Relaxed structures from a DFT study of As on Ga's site at the Ga core of the 30° Shockley partial in GaAs (F-43m)

They can include metastable forms and reference structures, such as a clean host or a free molecule. Learned potentials proposed many of the starting structures, and made any amorphous part.

The defect in the perfect supercell (As289Ga287, charge -1, net moment 1 μB), relaxed in r2SCAN:
576
Lattice="20.8284 -19.6372 0 20.8284 19.6372 0 0 0 16.0337" pbc="T T T"
Ga 20.824 -19.636 0
As 20.825 -17.181 0
Ga 23.138 -16.364 0
As 16.198 -13.908 0
As 23.138 -13.91 0.001
Ga 18.511 -13.09 0
Ga 25.452 -13.091 0.001
As 11.57 -10.634 0
As 18.511 -10.636 0
As 25.449 -10.636 0.003
Ga 13.884 -9.816 0
Ga 20.826 -9.818 0
As 13.884 -7.362 0
As 20.824 -7.364 -0.001
As 27.745 -7.363 0.014
Ga 9.257 -6.542 0
Ga 16.198 -6.544 0
Ga 23.139 -6.546 -0.001
Ga 30.044 -6.506 0.03
As 9.257 -4.088 0
As 16.2 -4.09 0
As 23.144 -4.091 0
As 30.108 -4.062 0.001
Ga 4.626 -3.271 0
Ga 11.571 -3.269 0
Ga 18.515 -3.274 0
Ga 25.461 -3.274 0
As 4.627 -0.817 0
As 11.571 -0.816 0
As 18.516 -0.82 0
As 25.46 -0.818 -0.001
As 32.399 -0.823 -0.002
As 39.341 -0.813 -0.001
Ga 6.941 0.002 0
Ga 13.886 0.004 -0.001
Ga 20.831 0 -0.001
As 6.942 2.455 0
As 13.886 2.458 -0.001
As 20.83 2.454 0
As 27.773 2.456 -0.001
As 34.712 2.458 0.001
Ga 9.257 3.276 0.001
Ga 16.202 3.273 -0.001
Ga 23.145 3.273 -0.001
Ga 30.087 3.275 -0.001
Ga 37.025 3.274 -0.001
As 9.257 5.727 -0.001
As 16.202 5.723 0
As 23.144 5.728 -0.001
As 30.085 5.731 0
Ga 18.514 6.548 0
Ga 25.458 6.547 0
Ga 32.399 6.548 0
Ga 11.57 6.561 0.002
As 18.516 9.002 0.001
As 25.458 9.002 0
Ga 13.91 9.805 0.037
Ga 20.828 9.821 0.001
Ga 27.771 9.822 0
As 20.833 12.275 0
As 27.772 12.276 0
Ga 16.251 13.132 0.015
Ga 23.144 13.093 0
As 23.142 15.548 0
As 13.991 12.242 0.16
Ga 19.666 -16.365 2.004
As 19.667 -13.91 2.005
As 26.613 -13.907 2.004
Ga 15.04 -13.09 2.004
Ga 21.981 -13.092 2.005
As 15.04 -10.635 2.004
As 21.979 -10.638 2.006
As 28.927 -10.633 2.003
Ga 10.414 -9.816 2.004
Ga 17.354 -9.818 2.004
Ga 24.293 -9.818 2.006
As 10.415 -7.361 2.003
As 17.354 -7.363 2.004
As 24.282 -7.364 2.011
As 31.241 -7.359 2
Ga 12.727 -6.543 2.003
Ga 19.669 -6.547 2.004
Ga 26.593 -6.546 2.012
Ga 33.548 -6.506 2.037
As 5.786 -4.089 2.004
As 12.728 -4.089 2.004
As 19.672 -4.093 2.003
As 26.618 -4.089 2.005
As 33.543 -4.062 1.982
Ga 8.099 -3.27 2.004
Ga 15.043 -3.271 2.004
Ga 21.987 -3.274 2.004
Ga 28.938 -3.267 1.996
Ga 35.867 -3.281 1.999
As 1.156 -0.817 2.004
As 8.099 -0.817 2.005
As 15.043 -0.817 2.003
As 21.988 -0.819 2.003
As 28.929 -0.812 2.006
As 35.866 -0.82 1.999
Ga 3.469 0.001 2.004
Ga 10.414 0.002 2.005
Ga 17.359 -0.001 2.003
Ga 24.304 -0.001 2.003
Ga 31.248 0 1.996
Ga 38.178 -0.002 2.002
As 3.47 2.456 2.004
As 10.414 2.455 2.005
As 17.359 2.451 2.003
As 24.302 2.455 2.003
As 31.241 2.458 2.005
As 38.182 2.454 2.004
Ga 5.784 3.276 2.004
Ga 12.728 3.275 2.004
Ga 19.673 3.273 2.004
Ga 26.617 3.273 2.003
Ga 33.555 3.274 2.003
As 12.73 5.726 2.004
As 19.674 5.727 2.004
As 26.615 5.729 2.003
As 33.555 5.73 2.005
Ga 15.056 6.519 2.022
Ga 21.987 6.547 2.004
Ga 28.929 6.549 2.004
Ga 8.101 6.55 2.002
As 15.063 8.958 2.03
As 21.988 9.001 2.004
As 28.928 9.004 2.004
Ga 10.417 9.82 1.999
Ga 17.36 9.816 2.01
Ga 24.301 9.821 2.004
As 17.383 12.273 2.014
As 24.303 12.275 2.004
Ga 19.689 13.091 2.015
Ga 26.615 13.094 2.004
As 19.669 15.547 2.001
Ga 21.981 16.365 2.004
As 20.826 -17.182 4.008
Ga 23.14 -16.363 4.008
As 16.197 -13.909 4.009
As 23.141 -13.909 4.008
Ga 18.51 -13.092 4.009
Ga 25.456 -13.089 4.008
As 11.57 -10.634 4.008
As 18.51 -10.637 4.009
As 25.455 -10.634 4.009
Ga 13.883 -9.817 4.008
Ga 20.824 -9.819 4.01
Ga 27.772 -9.814 4.007
As 13.883 -7.362 4.008
As 20.82 -7.364 4.011
As 27.769 -7.36 4.008
Ga 9.259 -6.543 4.008
Ga 16.196 -6.544 4.007
Ga 23.133 -6.545 4.013
Ga 30.088 -6.542 4.005
As 9.257 -4.088 4.008
As 16.199 -4.09 4.008
As 23.143 -4.09 4.009
As 30.087 -4.087 4.006
As 37.027 -4.091 4.007
Ga 4.628 -3.27 4.008
Ga 11.571 -3.27 4.009
Ga 18.515 -3.275 4.007
Ga 25.46 -3.272 4.007
Ga 32.404 -3.268 4
As 4.628 -0.815 4.008
As 11.572 -0.817 4.009
As 18.517 -0.823 4.006
As 25.458 -0.817 4.009
As 32.397 -0.812 4.008
As 39.339 -0.819 4.007
Ga 6.942 0.004 4.008
Ga 13.886 0.001 4.009
Ga 20.831 -0.001 4.007
Ga 27.774 0.002 4.008
Ga 34.713 -0.002 4.005
As 6.943 2.458 4.008
As 13.887 2.454 4.009
As 20.831 2.453 4.007
As 27.771 2.458 4.009
As 34.711 2.455 4.008
Ga 9.258 3.278 4.008
Ga 16.207 3.259 4.015
Ga 23.146 3.273 4.007
Ga 30.086 3.277 4.007
Ga 37.025 3.272 4.008
As 9.258 5.731 4.008
As 16.211 5.707 4.021
As 23.146 5.727 4.007
As 30.084 5.732 4.009
Ga 18.519 6.544 4.01
Ga 25.459 6.547 4.007
Ga 32.398 6.548 4.008
Ga 11.575 6.551 4.007
As 11.574 9.005 4.008
As 18.523 8.999 4.011
As 25.46 9.002 4.007
Ga 13.893 9.816 4.006
Ga 20.835 9.819 4.011
Ga 27.773 9.822 4.008
As 13.886 12.273 4.015
As 20.844 12.273 4.016
As 27.775 12.277 4.007
Ga 16.202 13.092 4.006
Ga 23.153 13.094 4.013
As 23.143 15.549 4.008
Ga 18.512 16.362 4.007
Ga 20.824 19.636 4.008
Ga 19.667 -16.365 6.013
As 19.669 -13.91 6.013
As 26.614 -13.907 6.013
Ga 15.039 -13.091 6.013
Ga 21.983 -13.091 6.013
As 15.039 -10.636 6.013
As 21.983 -10.636 6.013
As 28.929 -10.633 6.013
Ga 10.414 -9.816 6.013
Ga 17.352 -9.818 6.013
Ga 24.298 -9.817 6.013
As 10.414 -7.361 6.013
As 17.35 -7.363 6.013
As 24.297 -7.362 6.013
As 31.242 -7.359 6.013
Ga 12.727 -6.544 6.013
Ga 19.662 -6.546 6.013
Ga 26.615 -6.544 6.013
Ga 33.563 -6.547 6.013
As 5.787 -4.088 6.013
As 12.728 -4.09 6.013
As 19.671 -4.092 6.013
As 26.615 -4.089 6.012
As 33.552 -4.089 6.012
Ga 8.1 -3.269 6.013
Ga 15.043 -3.272 6.013
Ga 21.986 -3.272 6.012
Ga 28.933 -3.273 6.012
Ga 35.868 -3.277 6.013
As 1.155 -0.817 6.013
As 8.101 -0.815 6.013
As 15.044 -0.819 6.013
As 21.986 -0.818 6.013
As 28.928 -0.816 6.012
As 35.868 -0.819 6.013
Ga 3.469 0.002 6.013
Ga 10.415 0.004 6.013
Ga 17.362 -0.011 6.013
Ga 24.302 0 6.013
Ga 31.243 0.004 6.012
Ga 38.181 -0.003 6.013
As 17.366 2.438 6.013
As 3.47 2.457 6.013
As 10.415 2.458 6.013
As 24.301 2.456 6.013
As 31.24 2.459 6.013
As 38.182 2.454 6.013
Ga 5.785 3.276 6.013
Ga 12.731 3.276 6.013
Ga 19.676 3.27 6.013
Ga 26.615 3.276 6.013
Ga 33.555 3.273 6.013
As 12.73 5.73 6.013
As 19.678 5.724 6.013
As 26.615 5.73 6.013
As 33.554 5.729 6.013
Ga 15.047 6.545 6.013
Ga 21.991 6.544 6.013
Ga 28.928 6.55 6.013
Ga 8.102 6.551 6.013
As 15.046 9 6.013
As 21.994 8.998 6.013
As 28.928 9.004 6.013
Ga 10.418 9.824 6.013
Ga 17.36 9.819 6.013
Ga 24.306 9.82 6.013
As 17.36 12.273 6.013
As 24.313 12.274 6.013
Ga 19.674 13.092 6.013
Ga 26.622 13.095 6.013
As 19.671 15.547 6.013
Ga 21.984 16.364 6.013
As 20.826 -17.182 8.017
Ga 23.14 -16.363 8.017
As 16.197 -13.909 8.016
As 23.141 -13.909 8.017
Ga 18.51 -13.092 8.016
Ga 25.456 -13.089 8.017
As 11.57 -10.634 8.017
As 18.51 -10.637 8.016
As 25.455 -10.634 8.016
Ga 13.883 -9.817 8.017
Ga 20.823 -9.819 8.015
Ga 27.771 -9.814 8.018
As 13.883 -7.362 8.017
As 20.82 -7.364 8.014
As 27.769 -7.36 8.017
Ga 9.259 -6.543 8.018
Ga 16.197 -6.544 8.018
Ga 23.132 -6.545 8.012
Ga 30.087 -6.542 8.02
As 9.257 -4.088 8.017
As 16.199 -4.09 8.017
As 23.143 -4.09 8.016
As 30.087 -4.087 8.018
As 37.027 -4.09 8.018
Ga 4.628 -3.27 8.017
Ga 11.571 -3.27 8.017
Ga 18.515 -3.276 8.018
Ga 25.46 -3.272 8.018
Ga 32.404 -3.268 8.025
As 4.628 -0.815 8.017
As 11.572 -0.817 8.016
As 18.517 -0.823 8.019
As 25.458 -0.817 8.016
As 32.397 -0.812 8.016
As 39.339 -0.819 8.018
Ga 6.942 0.004 8.017
Ga 13.886 0.001 8.017
Ga 20.831 -0.001 8.018
Ga 27.774 0.002 8.017
Ga 34.713 -0.002 8.02
As 6.943 2.458 8.017
As 13.887 2.454 8.017
As 20.831 2.453 8.018
As 27.771 2.458 8.016
As 34.711 2.455 8.017
Ga 9.258 3.278 8.017
Ga 16.207 3.259 8.011
Ga 23.146 3.272 8.018
Ga 30.086 3.277 8.018
Ga 37.025 3.272 8.017
As 9.258 5.731 8.018
As 16.211 5.707 8.005
As 23.146 5.727 8.018
As 30.084 5.732 8.016
Ga 18.519 6.544 8.015
Ga 25.459 6.547 8.018
Ga 32.398 6.548 8.017
Ga 11.575 6.551 8.018
As 11.573 9.005 8.018
As 18.523 8.999 8.014
As 25.46 9.002 8.018
Ga 13.893 9.817 8.019
Ga 20.835 9.819 8.014
Ga 27.773 9.822 8.018
As 13.886 12.274 8.011
As 20.844 12.273 8.009
As 27.775 12.276 8.018
Ga 16.202 13.092 8.019
Ga 23.153 13.094 8.013
As 23.143 15.548 8.017
Ga 18.511 16.362 8.018
Ga 20.824 19.636 8.017
Ga 19.666 -16.365 10.021
As 19.667 -13.91 10.02
As 26.613 -13.907 10.021
Ga 15.04 -13.09 10.021
Ga 21.981 -13.092 10.02
As 15.04 -10.635 10.021
As 21.979 -10.638 10.019
As 28.927 -10.632 10.022
Ga 10.414 -9.816 10.021
Ga 17.354 -9.818 10.021
Ga 24.293 -9.818 10.019
As 10.415 -7.361 10.022
As 17.354 -7.363 10.021
As 24.282 -7.364 10.014
As 31.241 -7.359 10.025
Ga 12.728 -6.543 10.022
Ga 19.669 -6.547 10.021
Ga 26.593 -6.546 10.013
Ga 33.548 -6.505 9.989
As 5.785 -4.089 10.021
As 12.728 -4.089 10.021
As 19.672 -4.093 10.022
As 26.618 -4.089 10.02
As 33.543 -4.062 10.043
Ga 8.099 -3.27 10.021
Ga 15.043 -3.271 10.021
Ga 21.987 -3.274 10.021
Ga 28.937 -3.267 10.028
Ga 35.867 -3.281 10.026
As 1.156 -0.817 10.021
As 8.099 -0.817 10.021
As 15.043 -0.817 10.022
As 21.988 -0.819 10.022
As 28.929 -0.812 10.019
As 35.866 -0.82 10.025
Ga 3.469 0.001 10.021
Ga 10.414 0.002 10.02
Ga 17.359 -0.001 10.022
Ga 24.304 -0.001 10.022
Ga 31.248 0 10.029
Ga 38.178 -0.002 10.023
As 3.47 2.456 10.021
As 10.414 2.455 10.021
As 17.359 2.452 10.022
As 24.302 2.455 10.022
As 31.241 2.458 10.02
As 38.182 2.455 10.021
Ga 5.784 3.276 10.021
Ga 12.728 3.276 10.021
Ga 19.673 3.273 10.021
Ga 26.617 3.273 10.022
Ga 33.555 3.274 10.022
As 12.73 5.727 10.021
As 19.674 5.727 10.022
As 26.615 5.729 10.022
As 33.555 5.73 10.02
Ga 15.056 6.519 10.004
Ga 21.987 6.547 10.021
Ga 28.929 6.549 10.021
Ga 8.1 6.551 10.023
As 15.062 8.959 9.996
As 21.988 9.001 10.021
As 28.929 9.004 10.022
Ga 10.417 9.82 10.026
Ga 17.36 9.816 10.016
Ga 24.301 9.821 10.021
As 17.383 12.273 10.011
As 24.303 12.275 10.021
Ga 19.689 13.091 10.01
Ga 26.615 13.094 10.021
As 19.669 15.547 10.024
Ga 21.981 16.365 10.021
As 13.991 12.243 11.866
Ga 20.824 -19.636 12.025
As 20.825 -17.181 12.025
Ga 23.138 -16.364 12.025
As 16.198 -13.907 12.025
As 23.138 -13.91 12.024
Ga 18.511 -13.09 12.025
Ga 25.452 -13.091 12.024
As 11.571 -10.634 12.025
As 18.511 -10.636 12.025
As 25.449 -10.636 12.022
Ga 13.884 -9.816 12.025
Ga 20.826 -9.819 12.025
Ga 27.764 -9.82 12.027
As 13.884 -7.362 12.025
As 20.825 -7.364 12.025
As 27.745 -7.363 12.011
Ga 9.257 -6.542 12.025
Ga 16.198 -6.544 12.025
Ga 23.139 -6.546 12.025
Ga 30.044 -6.506 11.995
As 9.257 -4.088 12.025
As 16.2 -4.09 12.025
As 23.144 -4.091 12.025
As 30.108 -4.062 12.024
As 37.017 -4.062 12.047
Ga 4.626 -3.271 12.025
Ga 11.571 -3.269 12.025
Ga 18.515 -3.274 12.025
Ga 25.461 -3.275 12.024
As 4.627 -0.817 12.025
As 11.571 -0.816 12.025
As 18.516 -0.82 12.025
As 25.46 -0.819 12.025
As 32.399 -0.822 12.026
As 39.341 -0.813 12.026
Ga 6.941 0.002 12.025
Ga 13.886 0.004 12.026
Ga 20.831 0 12.025
Ga 27.777 -0.001 12.028
Ga 34.707 0.001 12.034
As 6.941 2.455 12.025
As 13.886 2.458 12.026
As 20.83 2.454 12.026
As 27.773 2.456 12.025
As 34.712 2.458 12.024
Ga 9.257 3.276 12.024
Ga 16.202 3.273 12.027
Ga 23.145 3.273 12.026
Ga 30.088 3.275 12.025
Ga 37.025 3.274 12.026
As 9.256 5.727 12.026
As 16.202 5.723 12.025
As 23.144 5.728 12.026
As 30.085 5.731 12.025
Ga 18.513 6.548 12.025
Ga 25.458 6.547 12.025
Ga 32.399 6.548 12.025
Ga 11.57 6.561 12.023
As 11.573 9.013 12.03
As 18.516 9.002 12.025
As 25.458 9.002 12.026
Ga 13.909 9.806 11.989
Ga 20.828 9.821 12.025
Ga 27.771 9.822 12.025
As 20.833 12.275 12.025
As 27.772 12.276 12.025
Ga 16.251 13.132 12.011
Ga 23.144 13.093 12.026
As 23.142 15.547 12.025
Ga 18.502 16.369 12.028
Ga 32.462 -3.285 12.135
Ga 19.667 -16.363 14.029
As 19.669 -13.908 14.029
As 26.595 -13.927 14.029
Ga 15.041 -13.09 14.029
Ga 21.983 -13.091 14.029
As 28.893 -10.676 14.029
As 15.041 -10.635 14.029
As 21.982 -10.636 14.029
Ga 10.414 -9.816 14.029
Ga 17.355 -9.817 14.029
Ga 24.297 -9.818 14.029
Ga 31.196 -9.826 14.03
As 33.557 -7.601 14.03
As 10.414 -7.361 14.03
As 17.354 -7.363 14.029
As 24.296 -7.363 14.029
As 31.04 -7.389 14.029
Ga 12.728 -6.543 14.029
Ga 19.669 -6.546 14.029
Ga 26.612 -6.545 14.029
As 33.556 -4.331 14.028
As 5.785 -4.088 14.03
As 12.728 -4.089 14.03
As 19.672 -4.092 14.029
As 26.615 -4.09 14.029
Ga 8.099 -3.269 14.029
Ga 15.043 -3.271 14.029
Ga 21.988 -3.273 14.029
Ga 28.935 -3.279 14.029
Ga 35.743 -3.287 14.029
As 1.152 -0.82 14.029
As 8.1 -0.815 14.029
As 15.043 -0.817 14.029
As 21.988 -0.818 14.029
As 28.934 -0.819 14.029
As 35.868 -0.824 14.029
Ga 3.464 -0.005 14.029
Ga 10.414 0.005 14.03
Ga 17.359 -0.001 14.03
Ga 24.304 -0.001 14.029
Ga 31.254 0.002 14.029
Ga 38.173 -0.001 14.029
As 3.462 2.448 14.029
As 10.415 2.458 14.03
As 17.36 2.451 14.03
As 24.302 2.455 14.029
As 31.241 2.459 14.029
As 38.184 2.457 14.029
Ga 5.774 3.262 14.029
Ga 12.729 3.284 14.03
Ga 19.673 3.274 14.029
Ga 26.617 3.274 14.029
Ga 33.556 3.274 14.029
As 12.729 5.738 14.029
As 19.672 5.728 14.03
As 26.615 5.729 14.03
As 33.556 5.731 14.029
Ga 8.077 6.522 14.03
Ga 21.986 6.547 14.03
Ga 28.929 6.548 14.029
Ga 15.047 6.557 14.03
As 15.041 9.009 14.03
As 21.987 9.002 14.03
As 28.928 9.004 14.029
Ga 17.353 9.818 14.03
Ga 24.3 9.821 14.03
As 17.361 12.276 14.03
As 24.303 12.275 14.03
Ga 19.671 13.093 14.03
Ga 26.615 13.094 14.03
As 19.667 15.548 14.029
Ga 21.979 16.362 14.03
Ga 32.462 -3.286 15.923
Ga 27.765 -9.82 16.031
As 37.017 -4.063 16.012
Ga 27.777 -0.001 16.03
Ga 34.707 0 16.024
As 11.573 9.013 16.029
Ga 18.502 16.369 16.031
